Relaxed structures: GeI2 on PtTe2

In the stack, the two sheets are strained by up to about 3% to share a cell.

The stack (Ge12I24Pt13Te26), relaxed in r2SCAN+rVV10:
75
Lattice="14.4627 0 0 -7.2314 12.5251 0 0 0 24.1036" pbc="T T F"
Te 8.348 0.316 7.023
Te 4.446 1.282 7.026
Te 0.553 2.248 7.028
Te 11.128 3.213 7.024
Te 7.229 4.176 7.022
Te 3.331 5.137 7.024
Te -0.556 6.104 7.025
Te 10.015 7.073 7.025
Te 6.119 8.03 7.027
Te 2.228 8.989 7.026
Te -1.667 9.957 7.026
Te -5.562 10.92 7.03
Te 5.009 11.879 7.028
Pt 0 0 8.41
Pt 10.573 0.963 8.403
Pt 6.676 1.924 8.396
Pt 2.776 2.888 8.407
Pt -1.114 3.857 8.408
Pt 9.456 4.823 8.397
Pt 5.557 5.779 8.401
Pt 1.668 6.744 8.408
Pt -2.224 7.711 8.407
Pt 8.343 8.674 8.41
Pt 4.452 9.633 8.41
Pt 0.561 10.596 8.405
Pt -3.337 11.561 8.41
Te 2.227 0.639 9.792
Te 12.796 1.613 9.788
Te 8.903 2.574 9.764
Te 5.004 3.524 9.773
Te 1.11 4.497 9.793
Te -2.785 5.469 9.783
Te 7.778 6.423 9.776
Te 3.888 7.381 9.789
Te 0.003 8.35 9.794
Te -3.893 9.313 9.793
Te 6.673 10.278 9.795
Te 2.787 11.242 9.786
Te -1.103 12.199 9.779
I 5.119 0.178 13.586
I 12.359 0.159 13.576
I 1.513 2.263 13.572
I 8.742 2.251 13.605
I -2.095 4.334 13.581
I 5.134 4.359 13.595
I 1.517 6.436 13.569
I 8.762 6.431 13.59
I -2.099 8.518 13.571
I 5.137 8.523 13.574
I -5.714 10.609 13.569
I 1.504 10.603 13.579
Ge 0.311 0.17 15.353
Ge 7.543 0.169 15.363
Ge 3.923 2.253 15.358
Ge 11.159 2.256 15.36
Ge 0.31 4.346 15.354
Ge 7.54 4.347 15.367
Ge -3.306 6.435 15.358
Ge 3.925 6.433 15.357
Ge 0.309 8.518 15.353
Ge 7.538 8.52 15.355
Ge -3.307 10.608 15.355
Ge 3.927 10.609 15.355
I 2.72 0.172 17.124
I 9.949 0.168 17.126
I -0.894 2.256 17.124
I 6.335 2.259 17.127
I 2.721 4.348 17.126
I 9.954 4.343 17.127
I -0.894 6.431 17.128
I 6.338 6.435 17.126
I -4.509 8.519 17.124
I 2.719 8.521 17.127
I -0.898 10.606 17.126
I 6.336 10.607 17.123
